Relaxed surfaces of MgNi4O8 (R-3m)

Miller indices refer to the conventional cell with roughly a = 5.7 Å, c = 14.8 Å. A slab's termination, or an adsorbate's site, needn't be the most stable one. Unless it was free, the lattice is the bulk crystal's, which may come from another functional.

A (01-15) slab (10 Mg, 40 Ni and 80 O atoms, net moment 2 μB), relaxed in r2SCAN+U with the first 48 atoms held:
130
Lattice="9.9156 0 0 3.2192 10.8313 0 0 0 26.8872" pbc="T T F"
O 9.777 1.627 11.362
O 10.52 4.129 11.362
O 11.386 7.043 11.362
O 12.13 9.544 11.362
Ni 1.45 2.516 11.774
Ni 2.255 5.224 11.774
Ni 3.06 7.932 11.774
Ni 3.864 10.64 11.774
O 2.295 0.903 12.187
O 3.039 3.405 12.187
O 3.905 6.319 12.187
O 4.648 8.821 12.187
O 8.29 3.43 12.523
O 9.899 8.846 12.523
O 7.413 0.744 12.639
O 9.022 6.16 12.639
Mg 3.993 1.76 13.031
Ni 8.951 1.76 13.031
Ni 9.756 4.468 13.031
Mg 5.603 7.176 13.031
Ni 10.561 7.176 13.031
Ni 11.366 9.884 13.031
O 10.49 2.776 13.423
O 12.099 8.192 13.423
O 9.613 0.09 13.539
O 11.222 5.506 13.539
O 4.948 0.115 13.875
O 5.692 2.617 13.875
O 6.558 5.531 13.875
O 7.301 8.032 13.875
Ni 6.537 1.004 14.288
Ni 7.342 3.712 14.288
Ni 8.146 6.42 14.288
Ni 8.951 9.128 14.288
O 8.126 1.893 14.7
O 8.992 4.807 14.7
O 9.735 7.309 14.7
O 10.601 10.223 14.7
O 3.461 1.918 15.037
O 5.07 7.334 15.037
O 4.193 4.648 15.152
O 5.803 10.063 15.152
Ni 4.122 0.248 15.545
Mg 9.08 0.248 15.545
Ni 4.927 2.956 15.545
Ni 5.732 5.664 15.545
Mg 10.69 5.664 15.545
Ni 6.537 8.372 15.545
O 6.571 0.994 7.468
O 1.716 5.387 7.547
O 8.179 6.411 7.487
O 7.119 3.776 7.592
O 8.731 9.196 7.596
O 3.34 10.793 7.587
Ni 7.963 2.087 7.984
Ni 8.752 4.732 7.99
Ni 9.577 7.502 7.991
Ni 10.362 10.149 7.985
O 8.874 0.31 8.078
O 10.497 5.722 8.141
Mg 3.619 4.818 8.192
Mg 5.265 10.222 8.194
O 9.393 3.1 8.44
O 11.006 8.519 8.439
O 3.77 0.25 8.79
O 4.625 3.151 8.788
O 5.377 5.666 8.786
O 6.246 8.558 8.789
Ni 5.514 1.309 9.189
Ni 6.279 4.026 9.222
Ni 7.125 6.722 9.196
Ni 7.896 9.443 9.227
O 7.086 2.445 9.721
O 7.812 4.919 9.724
O 8.69 7.858 9.727
O 9.433 10.329 9.723
O 4.78 10.365 10.049
O 2.312 2.259 10.118
O 3.174 4.952 10.054
O 3.923 7.675 10.117
Ni 3.057 0.573 10.509
Ni 3.858 3.266 10.508
Mg 8.798 3.28 10.49
Ni 4.667 5.987 10.507
Ni 5.468 8.681 10.507
Mg 10.41 8.693 10.49
O 5.385 4.293 10.884
O 6.995 9.709 10.887
O 4.522 1.602 10.983
O 6.138 7.017 10.972
O 5.664 1.258 15.939
O 6.381 3.977 16.045
O 7.298 6.679 15.978
O 8.001 9.436 16.052
O 1.832 3.959 16.229
O 0.859 1.096 16.328
O 2.526 6.449 16.25
O 3.338 9.426 16.376
Ni 2.482 2.213 16.71
Ni 3.326 4.892 16.773
Ni 4.085 7.604 16.815
Ni 4.899 10.327 16.791
O 3.247 0.452 17.196
O 4.152 3.254 17.211
O 4.915 5.78 17.226
O 5.774 8.738 17.228
O 8.485 0.449 17.474
O 9.352 3.168 17.602
O 10.127 5.806 17.57
O 10.917 8.492 17.616
Ni 9.978 1.444 17.997
Mg 5.834 4.026 18.05
Ni 10.86 4.139 18.002
Ni 8.294 6.369 17.977
Ni 11.651 6.853 18.025
Ni 12.378 9.585 18.036
Mg 7.511 9.701 18.048
O 1.632 2.435 18.355
O 2.484 5.138 18.413
O 4.009 10.601 18.416
O 3.129 7.93 18.546
O 7.463 4.89 18.724
O 8.396 8.077 18.706
Ni 8.229 3.298 19.045
O 6.63 2.46 19.087
Ni 9.9 9.001 19.05
O 9.026 10.588 19.079
Ni 7.381 0.76 19.191
O 9 1.716 19.571
O 11.394 9.922 19.588

A (0001) slab (6 Mg, 24 Ni and 48 O atoms), relaxed in r2SCAN+U:
78
Lattice="5.6498 0 0 0 9.7857 0 0 0 28.9676" pbc="T T F"
Mg 2.825 8.169 7.438
O 1.481 8.928 8.549
O 4.168 8.928 8.549
O 2.825 1.622 8.642
O 0 1.72 8.633
O 1.332 4.026 8.641
O 4.317 4.026 8.641
O 0 6.528 8.629
O 2.825 6.615 8.557
Ni 0 0.028 9.636
Ni 2.825 0.024 9.6
Ni 1.401 2.452 9.581
Ni 4.248 2.452 9.581
Ni 0 4.868 9.576
Ni 2.825 4.861 9.645
Ni 1.398 7.328 9.593
Ni 4.252 7.328 9.593
O 0 3.264 10.527
O 2.825 8.147 10.525
O 1.537 0.856 10.611
O 4.113 0.856 10.611
O 2.825 3.126 10.621
O 1.312 5.794 10.602
O 4.338 5.794 10.602
O 0 8.021 10.591
Mg 2.825 1.647 12.04
Mg 0 6.506 12.044
O 0 0.001 13.537
O 2.825 0.128 13.476
O 1.518 2.386 13.483
O 4.131 2.386 13.483
O 2.825 4.892 13.54
O 0 5.012 13.48
O 1.304 7.276 13.473
O 4.346 7.276 13.473
Ni 1.412 0.816 14.485
Ni 4.237 0.816 14.485
Ni 0 3.26 14.493
Ni 2.825 3.263 14.488
Ni 1.412 5.709 14.483
Ni 4.237 5.709 14.483
Ni 0 8.155 14.48
Ni 2.825 8.157 14.476
O 2.825 1.63 15.432
O 0 6.525 15.427
O 0 1.503 15.493
O 1.521 4.142 15.494
O 4.129 4.142 15.494
O 2.825 6.405 15.486
O 1.306 9.03 15.486
O 4.343 9.03 15.486
Mg 2.825 4.912 16.924
Mg 0 9.769 16.929
O 0 8.291 18.348
O 1.288 0.774 18.358
O 4.362 0.774 18.358
O 0 3.269 18.442
O 2.825 3.395 18.377
O 1.513 5.622 18.364
O 4.137 5.622 18.364
O 2.825 8.153 18.442
Ni 2.825 1.603 19.332
Ni 0 6.556 19.322
Ni 0 1.607 19.369
Ni 1.426 4.088 19.374
Ni 4.223 4.088 19.374
Ni 2.825 6.549 19.392
Ni 1.424 8.964 19.388
Ni 4.226 8.964 19.388
O 0 0.009 20.327
O 2.825 4.887 20.337
O 1.493 7.389 20.328
O 4.157 7.389 20.328
O 2.825 9.697 20.336
O 1.343 2.489 20.419
O 4.306 2.489 20.419
O 0 4.801 20.409
Mg 0 3.249 21.53

A (01-12) slab (4 Mg, 16 Ni and 32 O atoms, net moment 1.9 μB), relaxed in r2SCAN+U with the first 23 atoms held:
52
Lattice="5.6498 0 0 0 5.8719 0 0 0 28.8832" pbc="T T F"
Ni 0 0.654 11.399
Ni 2.825 0.654 11.399
Mg 2.825 3.59 11.399
O 1.52 5.202 11.57
O 4.13 5.202 11.57
O 2.825 0.534 13.281
O 0 0.515 13.417
O 2.825 3.946 13.449
Ni 1.412 5.167 13.433
Ni 4.237 5.167 13.433
O 0 3.927 13.586
O 1.305 5.132 15.297
O 4.345 5.132 15.297
Mg 0 0.872 15.468
Ni 0 3.808 15.468
Ni 2.825 3.808 15.468
O 1.305 2.484 15.638
O 4.345 2.484 15.638
O 0 3.688 17.349
O 0 1.228 17.518
Ni 1.412 2.449 17.502
Ni 4.237 2.449 17.502
O 2.825 3.669 17.486
O 1.327 4.604 7.028
O 4.323 4.604 7.028
Ni 0 3.378 7.333
Ni 2.825 3.468 7.343
Mg 0 0.223 7.464
O 1.385 2.096 7.493
O 4.265 2.096 7.493
O 0 3.224 9.338
O 0 0.802 9.372
Ni 1.417 2.024 9.369
Ni 4.232 2.024 9.369
O 2.825 3.251 9.352
O 2.825 0.767 9.518
O 1.521 1.969 11.232
O 4.129 1.969 11.232
O 2.825 1.223 17.59
Ni 0 1.017 19.446
O 1.498 2.37 19.354
O 4.152 2.37 19.354
Ni 2.825 1.051 19.463
O 1.52 5.624 19.515
O 4.13 5.624 19.515
Mg 2.825 3.991 19.581
O 0 0.953 21.288
O 2.825 0.963 21.31
Ni 1.41 5.603 21.488
Ni 4.239 5.603 21.488
O 2.825 4.431 21.62
O 0 4.477 21.848

A (02-21) slab (10 Mg, 40 Ni and 80 O atoms, net moment 2 μB), relaxed in r2SCAN+U:
130
Lattice="10.2954 0 0 3.1004 10.8659 0 0 0 26.385" pbc="T T F"
O 8.362 0.583 7.642
O 4.519 6.037 7.577
O 5.411 8.803 7.632
O 2.977 0.696 7.687
O 3.724 3.242 7.677
O 9.826 6.031 7.684
O 10.769 8.669 7.833
O 9.22 3.304 7.877
Ni 2.287 2.296 8.301
Ni 3.266 4.942 8.349
Ni 7.839 2.211 8.374
Ni 8.546 4.939 8.417
Ni 4.177 7.623 8.368
Ni 9.362 7.617 8.428
Ni 10.172 10.321 8.357
Ni 4.823 10.404 8.371
Mg 4.568 1.659 8.606
O 6.36 1.135 8.839
O 2.71 6.644 9.049
O 8.744 9.304 9.039
O 0.987 1.167 9.086
O 7.136 3.827 9.051
O 1.76 3.912 9.101
O 7.93 6.591 9.073
O 3.444 9.272 9.06
Mg 11.875 8.389 9.565
Mg 10.248 3.005 9.672
O 3.213 2.02 10.145
O 8.541 2.121 10.248
O 4.022 4.72 10.243
O 10.122 7.53 10.207
O 10.844 10.026 10.224
O 5.581 10.167 10.238
O 9.194 4.662 10.274
O 4.8 7.456 10.252
Ni 1.792 0.946 10.781
Ni 7.054 0.935 10.792
Ni 2.575 3.685 10.781
Ni 7.736 3.67 10.826
Ni 3.372 6.386 10.787
Ni 8.552 6.384 10.803
Ni 4.14 9.107 10.791
Ni 9.362 9.104 10.795
O 1.136 2.611 11.298
O 2.696 8.049 11.28
O 1.937 5.316 11.433
O 7.88 8.113 11.43
O 3.488 10.768 11.437
O 6.268 2.718 11.492
O 6.968 5.248 11.496
O 8.573 10.668 11.457
Mg 6.724 9.819 11.949
Mg 5.151 4.413 11.981
O 2.483 0.643 12.483
O 3.319 3.575 12.493
O 4.024 6.083 12.502
O 4.865 9.009 12.497
O 8.349 3.487 12.596
O 9.157 6.183 12.609
O 9.939 8.923 12.581
O 7.623 0.78 12.724
Ni 1.806 2.42 13.195
Ni 6.929 2.423 13.214
Ni 2.574 5.14 13.194
Ni 7.719 5.141 13.193
Ni 3.344 7.86 13.194
Ni 8.513 7.857 13.17
Ni 4.125 10.573 13.194
Ni 9.273 10.574 13.192
O 7.819 9.502 13.661
O 5.504 1.356 13.804
O 6.283 4.097 13.777
O 7.091 6.796 13.791
O 10.58 1.271 13.89
O 11.419 4.197 13.886
O 12.125 6.705 13.895
O 12.962 9.638 13.903
Mg 8.721 0.462 14.435
Mg 10.292 5.867 14.405
O 8.471 5.034 14.89
O 9.176 7.56 14.891
O 9.974 10.48 14.927
O 7.562 2.166 14.954
O 3.211 4.965 14.956
O 4.761 10.378 14.951
O 2.454 2.231 15.11
O 4.012 7.669 15.091
Ni 1.008 1.174 15.597
Ni 6.086 1.18 15.592
Ni 1.776 3.895 15.601
Ni 6.887 3.898 15.584
Ni 2.571 6.596 15.608
Ni 7.708 6.607 15.562
Ni 3.355 9.335 15.607
Ni 8.4 9.344 15.584
O 9.862 0.114 16.149
O 10.643 2.824 16.134
O 6.247 5.623 16.113
O 11.42 5.561 16.143
O 4.609 0.255 16.18
O 5.322 2.752 16.177
O 6.91 8.157 16.157
O 12.228 8.261 16.242
Mg 5.191 7.275 16.724
Mg 3.568 1.898 16.83
O 1.703 1.011 17.326
O 6.708 0.981 17.344
O 2.435 3.639 17.339
O 7.511 3.694 17.313
O 3.384 6.368 17.288
O 8.31 6.45 17.332
O 4.158 9.113 17.3
O 9.082 9.147 17.526
Mg 10.872 8.626 17.786
Ni 0.968 2.658 18.019
Ni 6.082 2.662 17.96
Ni 1.877 5.341 18.039
Ni 6.896 5.348 17.969
Ni 7.602 8.08 17.993
Ni 3.428 10.742 18.017
Ni 8.369 10.821 18.012
Ni 2.858 7.985 18.087
O 6.223 6.983 18.51
O 4.675 1.61 18.555
O 5.612 4.254 18.7
O 11.716 7.041 18.711
O 12.467 9.586 18.702
O 7.055 9.707 18.701
O 10.034 1.475 18.759
O 10.919 4.244 18.81

A (0001) slab (10 Mg, 40 Ni and 80 O atoms), relaxed in r2SCAN+U with the first 44 atoms held:
130
Lattice="5.6498 0 0 0 9.7857 0 0 0 38.7326" pbc="T T F"
O 2.825 1.631 15.429
O 0 6.524 15.429
O 0 1.507 15.49
O 1.52 4.139 15.49
O 4.13 4.139 15.49
O 2.825 6.4 15.49
O 1.305 9.032 15.49
O 4.345 9.032 15.49
Mg 0 0 16.925
Mg 2.825 4.893 16.925
O 1.305 0.753 18.36
O 4.345 0.753 18.36
O 0 3.262 18.421
O 2.825 3.386 18.36
O 1.52 5.646 18.36
O 4.13 5.646 18.36
O 2.825 8.155 18.421
O 0 8.279 18.36
Ni 0 1.631 19.366
Ni 2.825 1.631 19.366
Ni 1.412 4.077 19.366
Ni 4.237 4.077 19.366
Ni 0 6.524 19.366
Ni 2.825 6.524 19.366
Ni 1.412 8.97 19.366
Ni 4.237 8.97 19.366
O 0 0 20.312
O 2.825 4.893 20.312
O 1.305 2.508 20.372
O 4.345 2.508 20.372
O 0 4.769 20.372
O 1.52 7.401 20.372
O 4.13 7.401 20.372
O 2.825 9.662 20.372
Mg 0 3.262 21.808
Mg 2.825 8.155 21.808
O 0 1.755 23.243
O 1.305 4.015 23.243
O 4.345 4.015 23.243
O 2.825 6.648 23.243
O 1.52 8.908 23.243
O 4.13 8.908 23.243
O 2.825 1.631 23.303
O 0 6.524 23.303
Mg 2.825 8.169 7.437
O 1.482 8.929 8.548
O 4.168 8.929 8.548
O 2.825 1.623 8.642
O 0 1.721 8.633
O 1.333 4.028 8.642
O 4.317 4.028 8.642
O 0 6.529 8.63
O 2.825 6.616 8.558
Ni 0 0.028 9.635
Ni 2.825 0.025 9.599
Ni 1.401 2.453 9.582
Ni 4.248 2.453 9.582
Ni 0 4.869 9.577
Ni 2.825 4.862 9.646
Ni 1.398 7.329 9.593
Ni 4.252 7.329 9.593
O 0 3.265 10.528
O 2.825 8.148 10.525
O 1.537 0.857 10.61
O 4.113 0.857 10.61
O 2.825 3.127 10.621
O 1.312 5.796 10.603
O 4.338 5.796 10.603
O 0 8.022 10.591
Mg 2.825 1.645 12.039
Mg 0 6.508 12.046
O 0 0 13.538
O 2.825 0.126 13.477
O 1.519 2.384 13.479
O 4.131 2.384 13.479
O 2.825 4.893 13.539
O 0 5.014 13.478
O 1.304 7.277 13.476
O 4.346 7.277 13.476
Ni 1.413 0.815 14.484
Ni 4.237 0.815 14.484
Ni 0 3.261 14.486
Ni 2.825 3.262 14.484
Ni 1.413 5.708 14.484
Ni 4.237 5.708 14.484
Ni 0 8.155 14.483
Ni 2.825 8.156 14.482
Ni 2.825 0 24.249
Ni 1.412 2.447 24.249
Ni 4.238 2.447 24.249
Ni 0 4.893 24.249
Ni 2.825 4.894 24.246
Ni 1.412 7.339 24.249
Ni 4.238 7.339 24.249
Ni 0 -0.001 24.251
O 0 3.262 25.194
O 2.825 8.155 25.195
O 1.521 0.878 25.256
O 4.129 0.878 25.256
O 2.825 3.141 25.254
O 1.306 5.77 25.253
O 4.344 5.77 25.253
O 0 8.029 25.255
Mg 2.825 1.646 26.687
Mg 0 6.51 26.694
O 2.825 0.132 28.141
O 1.513 2.359 28.129
O 4.137 2.359 28.129
O 0 5.028 28.111
O 1.288 7.298 28.122
O 4.362 7.298 28.122
O 0 0.006 28.208
O 2.825 4.89 28.205
Ni 1.427 0.825 29.139
Ni 4.223 0.825 29.139
Ni 0 3.293 29.086
Ni 0 8.13 29.134
Ni 2.825 8.126 29.097
Ni 2.825 3.286 29.155
Ni 1.423 5.701 29.151
Ni 4.226 5.701 29.151
O 2.825 1.625 30.103
O 1.492 4.127 30.091
O 4.157 4.127 30.091
O 2.825 6.433 30.099
O 0 6.532 30.091
O 0 1.538 30.175
O 1.343 9.011 30.184
O 4.306 9.011 30.184
Mg 0 9.771 31.295
